Computed properties of NaRb4NBr2 (R-3m)

NaRb4NBr2 was modelled from NaLi4NBr2 (R-3m; itself a constructed crystal) by replacing Li by Rb.

How was it computed?
The geometry is from r2SCAN (VASP, 520 eV cutoff) under symmetry constraints. Single-point runs followed with TASK (VASP). Values from PBEsol (VASP) and the machine-learned potential MACE-MPA-0 follow a separate relaxation.

Computing times, on virtual CPUs of a shared Intel Xeon server
Method | k-points | One run
r2SCAN (VASP) | 9×9×9 | 3.5 min on 6 CPUs
PBEsol (VASP) | 9×9×9 | 4 min on 2 CPUs
TASK (VASP) | 9×9×9 | 11 min on 2 CPUs
HSE06 (VASP) | 5×5×5 | 48 min on 16 CPUs
MACE-MPA-0 | n/a | under 1 s on 1 CPU
One run is the wall time to compute the 8-atom cell from scratch, at fixed geometry with those k-points, plus any analysis of its bands, orbitals and charges, which differs between methods.

A machine-learned potential finds that this structure, once disturbed, distorts and gains at least 32 meV per atom. The formation energy's elemental references include the Br2 molecule. TASK is a meta-GGA for band gaps, whose exchange depends strongly on the kinetic energy density, with LDA correlation. The density of states is a broadened average over interpolated bands, and can be 20% or more from the value at the Fermi level itself.

What does the calculation predict?
Property | r2SCAN | PBEsol | MACE-MPA-0 | TASK
Band gap (eV) | 0.00 | 0.00 | n/a | 0.19
Formation energy (eV/atom) | −0.682 | −0.574 | −0.590 | n/a
Volume per atom (Å³) | 34.65 | 33.72 | 37.42 | n/a
Density of states at E_F (states/eV per atom) | 0.61 | 0.63 | n/a | n/a

It has no band gap in r2SCAN, and the states at the Fermi level are mainly N p.

What is known of its stability?
At 0 K, MACE-MPA-0 finds almost no stiffness against one strain.

Where are the atoms?
The crystal is trigonal, R-3m (No. 166, hexagonal axes), with a = 5.150 Å, c = 36.196 Å. Its sites are Rb 6c (0, 0, 0.1882), 6c (0, 0, 0.4198); N 3b (0, 0, 1/2); Na 3a (0, 0, 0); Br 6c (0, 0, 0.2948).